Relaxed surfaces of Ru2FeSi (Fm-3m)

Miller indices refer to the conventional cell with roughly a = 5.8 Å. A slab's termination, or an adsorbate's site, needn't be the most stable one. Unless it was free, the lattice is the bulk crystal's, which may come from another functional.

A (110) slab (5 Fe, 10 Ru and 5 Si atoms, net moment 16.5 μB), relaxed in PBEsol:
20
Lattice="4.1273 0 0 0 5.8369 0 0 0 22.6746" pbc="T T F"
Fe 0 0 7.147
Si 0 2.918 7.216
Ru 2.064 1.46 7.318
Ru 2.064 4.377 7.318
Si 2.064 0 9.264
Ru 0 1.451 9.299
Fe 2.064 2.918 9.262
Ru 0 4.385 9.299
Fe 0 0 11.337
Ru 2.064 1.453 11.337
Si 0 2.918 11.337
Ru 2.064 4.384 11.337
Si 2.064 0 13.41
Ru 0 1.451 13.375
Fe 2.064 2.918 13.413
Ru 0 4.385 13.375
Ru 2.064 1.46 15.357
Ru 2.064 4.377 15.357
Fe 0 0 15.528
Si 0 2.918 15.458

A (331) slab (16 Fe, 32 Ru and 16 Si atoms, net moment 50.7 μB), relaxed in PBEsol:
64
Lattice="4.1273 0 0 0 17.9905 0 0 0 25.1326" pbc="T T F"
Si 0 2.631 7.436
Ru 2.064 1.306 7.72
Ru 0 10.237 7.81
Fe 2.064 8.93 7.874
Fe 0 17.883 7.861
Ru 0 7.518 8.321
Ru 2.064 16.539 8.354
Si 2.064 6.126 8.531
Si 0 15.119 8.596
Ru 0 4.665 8.912
Fe 2.064 3.369 8.978
Ru 2.064 13.744 9.014
Fe 0 12.355 9.093
Ru 2.064 10.928 9.475
Ru 0 1.831 9.659
Si 2.064 0.438 9.932
Si 0 9.443 9.958
Ru 2.064 8.046 10.243
Ru 0 17.033 10.295
Fe 0 6.611 10.532
Fe 2.064 15.605 10.577
Ru 2.064 5.216 10.866
Ru 0 14.198 10.974
Si 0 3.777 11.206
Si 2.064 12.779 11.24
Ru 2.064 2.38 11.525
Ru 0 11.386 11.547
Fe 2.064 9.987 11.81
Fe 0 0.951 11.967
Ru 0 8.531 12.216
Ru 2.064 17.53 12.259
Si 2.064 7.101 12.544
Si 0 16.097 12.589
Ru 0 5.669 12.874
Ru 2.064 14.667 12.917
Fe 2.064 4.257 13.166
Fe 0 13.211 13.323
Ru 0 2.827 13.607
Ru 2.064 11.812 13.585
Si 2.064 1.43 13.926
Si 0 10.419 13.892
Ru 2.064 9 14.158
Ru 0 17.982 14.267
Fe 0 7.593 14.556
Fe 2.064 16.587 14.6
Ru 2.064 6.165 14.838
Ru 0 15.152 14.89
Si 0 4.769 15.201
Si 2.064 13.755 15.175
Ru 2.064 3.377 15.473
Ru 0 12.271 15.657
Fe 2.064 10.843 16.039
Ru 0 9.455 16.118
Ru 2.064 0.542 16.221
Fe 0 1.839 16.154
Si 2.064 8.079 16.537
Si 0 17.072 16.601
Ru 0 6.659 16.779
Ru 2.064 15.68 16.811
Fe 2.064 5.316 17.272
Ru 2.064 12.961 17.323
Fe 0 14.269 17.259
Ru 0 3.902 17.413
Si 2.064 2.577 17.696

A (111) slab (4 Fe, 8 Ru and 4 Si atoms, net moment 12.9 μB), relaxed in PBEsol with the first 6 atoms held:
16
Lattice="4.1273 0 0 -2.0636 3.5743 0 0 0 27.0572" pbc="T T F"
Ru 0 0 11.422
Fe 0 2.383 12.265
Ru 2.064 1.191 13.107
Si 0 0 13.95
Ru 0 2.383 14.792
Fe 2.064 1.191 15.635
Si 0 2.383 7.445
Ru 2.064 1.191 8.181
Fe 0 0 8.682
Ru 0 2.383 9.807
Si 2.064 1.191 10.596
Ru 0 0 16.456
Si 0 2.383 17.258
Ru 2.064 1.191 18.149
Fe 0 0 19.009
Ru 0 2.383 19.587

A (211) slab (9 Fe, 18 Ru and 9 Si atoms, net moment 29.2 μB), relaxed in PBEsol:
36
Lattice="4.1273 0 0 0 10.1098 0 0 0 23.9516" pbc="T T F"
Fe 0 6.84 7.24
Si 0 1.76 7.375
Ru 0 4.241 7.434
Ru 0 9.358 7.383
Fe 2.064 3.34 8.245
Si 2.064 8.438 8.301
Ru 2.064 5.937 8.36
Ru 2.064 0.897 8.466
Fe 0 0.008 9.61
Si 0 5.08 9.623
Ru 0 7.588 9.619
Ru 0 2.544 9.674
Fe 2.064 6.729 10.743
Si 2.064 1.681 10.79
Ru 2.064 4.207 10.771
Ru 2.064 9.258 10.798
Ru 0 0.835 11.986
Fe 0 3.37 11.976
Ru 0 5.904 11.966
Si 0 8.425 11.976
Fe 2.064 0.011 13.209
Ru 2.064 2.533 13.18
Si 2.064 5.059 13.162
Ru 2.064 7.592 13.154
Si 0 1.66 14.328
Ru 0 4.196 14.278
Fe 0 6.732 14.342
Ru 0 9.262 14.333
Ru 2.064 5.843 15.486
Ru 2.064 0.803 15.591
Fe 2.064 3.399 15.707
Si 2.064 8.411 15.651
Ru 0 2.499 16.517
Si 0 4.98 16.577
Ru 0 7.491 16.568
Fe 0 10.009 16.712
